Relaxed structures from a DFT study of HMe-amd adsorbed on Co(0001)

They can include metastable forms and reference structures, such as a clean host or a free molecule. Learned potentials proposed many of the starting structures, and made any amorphous part.

A slab (C4Co64H10N2, net moment 103.1 μB), relaxed in rev-vdW-DF2 with the first 32 atoms held:
80
Lattice="9.913 0 0 -4.9565 8.5849 0 0 0 22.5" pbc="T T F"
Co 0 1.431 6
Co 2.478 1.431 6
Co 4.957 1.431 6
Co 7.435 1.431 6
Co -1.239 3.577 6
Co 1.239 3.577 6
Co 3.717 3.577 6
Co 6.196 3.577 6
Co -2.478 5.723 6
Co 0 5.723 6
Co 2.478 5.723 6
Co 4.957 5.723 6
Co -3.717 7.87 6
Co -1.239 7.87 6
Co 1.239 7.87 6
Co 3.717 7.87 6
Co 1.239 0.715 8.001
Co 3.717 0.715 8.001
Co 6.196 0.715 8.001
Co 8.674 0.715 8.001
Co 0 2.862 8.001
Co 2.478 2.862 8.001
Co 4.957 2.862 8.001
Co 7.435 2.862 8.001
Co -1.239 5.008 8.001
Co 1.239 5.008 8.001
Co 3.717 5.008 8.001
Co 6.196 5.008 8.001
Co -2.478 7.154 8.001
Co 0 7.154 8.001
Co 2.478 7.154 8.001
Co 4.957 7.154 8.001
Co 0.009 1.426 10.027
Co 2.488 1.425 10.011
Co 4.96 1.447 10.044
Co 7.442 1.428 10.036
Co -1.239 3.576 10.033
Co 1.25 3.58 10.044
Co -2.465 5.716 10.035
Co 4.965 5.717 10.021
Co -1.229 7.848 10.029
Co -3.707 7.861 10.032
Co 1.236 7.871 10.024
Co 3.729 7.866 10.025
Co 3.728 3.577 10.08
Co 6.185 3.563 10.053
Co 0.023 5.706 10.06
Co 2.477 5.712 10.057
Co 3.717 0.666 11.936
Co 2.47 7.219 11.948
Co 1.241 0.707 11.964
Co 6.195 0.724 11.968
Co 8.68 0.724 11.977
Co 2.448 2.797 12.008
Co -0.021 2.855 11.96
Co 7.434 2.862 11.976
Co -1.215 5.001 11.987
Co 6.206 5.016 11.958
Co 3.724 5.104 12.021
Co -2.473 7.139 11.983
Co 0.014 7.142 11.98
Co 4.968 7.173 11.968
Co 4.934 2.857 12.094
Co 1.301 4.963 12.108
N 2.649 4.72 13.619
C 2.83 3.322 13.881
N 4.273 2.949 14.034
H 4.291 1.959 14.312
H 2.307 6.644 14.416
H 5.154 4.765 14.667
H 0.911 2.961 14.813
C 2.347 5.602 14.767
H 2.046 1.605 14.944
C 1.968 2.702 14.97
H 6.095 3.298 15.025
C 5.083 3.724 15.007
H 1.373 5.357 15.221
H 3.129 5.527 15.542
H 2.269 3.05 15.977
H 4.643 3.683 16.019

A slab (C4Co64H10N2, net moment 103.1 μB), relaxed in rev-vdW-DF2 with the first 32 atoms held:
80
Lattice="9.913 0 0 -4.9565 8.5849 0 0 0 22.5" pbc="T T F"
Co 0 1.431 6
Co 2.478 1.431 6
Co 4.957 1.431 6
Co 7.435 1.431 6
Co -1.239 3.577 6
Co 1.239 3.577 6
Co 3.717 3.577 6
Co 6.196 3.577 6
Co -2.478 5.723 6
Co 0 5.723 6
Co 2.478 5.723 6
Co 4.957 5.723 6
Co -3.717 7.87 6
Co -1.239 7.87 6
Co 1.239 7.87 6
Co 3.717 7.87 6
Co 1.239 0.715 8.001
Co 3.717 0.715 8.001
Co 6.196 0.715 8.001
Co 8.674 0.715 8.001
Co 0 2.862 8.001
Co 2.478 2.862 8.001
Co 4.957 2.862 8.001
Co 7.435 2.862 8.001
Co -1.239 5.008 8.001
Co 1.239 5.008 8.001
Co 3.717 5.008 8.001
Co 6.196 5.008 8.001
Co -2.478 7.154 8.001
Co 0 7.154 8.001
Co 2.478 7.154 8.001
Co 4.957 7.154 8.001
Co 0.007 1.418 10.027
Co 4.963 1.417 10.022
Co 7.443 1.422 10.029
Co -1.229 3.573 10.021
Co 6.208 3.575 10.023
Co -2.476 5.726 10.027
Co 0.015 5.715 10.028
Co -3.711 7.865 10.036
Co -1.242 7.867 10.028
Co 1.246 7.859 10.026
Co 3.725 7.86 10.033
Co 2.481 1.454 10.06
Co 1.267 3.578 10.077
Co 3.713 3.579 10.071
Co 2.491 5.699 10.067
Co 4.945 5.711 10.051
Co -0.011 2.83 11.94
Co 5.003 2.824 11.931
Co -1.269 5.005 11.947
Co 1.238 0.705 11.975
Co 3.72 0.697 11.968
Co 6.21 0.701 11.966
Co 8.68 0.707 11.977
Co 7.454 2.852 11.965
Co 6.219 5.011 11.961
Co 1.183 5.053 12.026
Co 4.958 7.148 11.982
Co -2.481 7.156 11.983
Co -0.013 7.173 11.956
Co 2.49 7.166 11.959
Co 3.735 5.011 12.101
Co 2.481 2.845 12.191
N 3.377 3.815 13.712
C 2.062 3.533 14.044
N 1.21 4.724 14.026
H 5.41 3.424 14.144
H 0.243 4.438 14.226
C 4.419 3.303 14.617
H 2.613 6.147 14.713
H 4.285 2.242 14.877
H 0.902 6.624 14.877
H 2.232 1.587 14.992
C 1.609 5.79 14.979
H 0.622 2.313 15.063
C 1.698 2.536 15.122
H 4.417 3.909 15.542
H 1.603 5.416 16.018
H 1.919 2.935 16.131
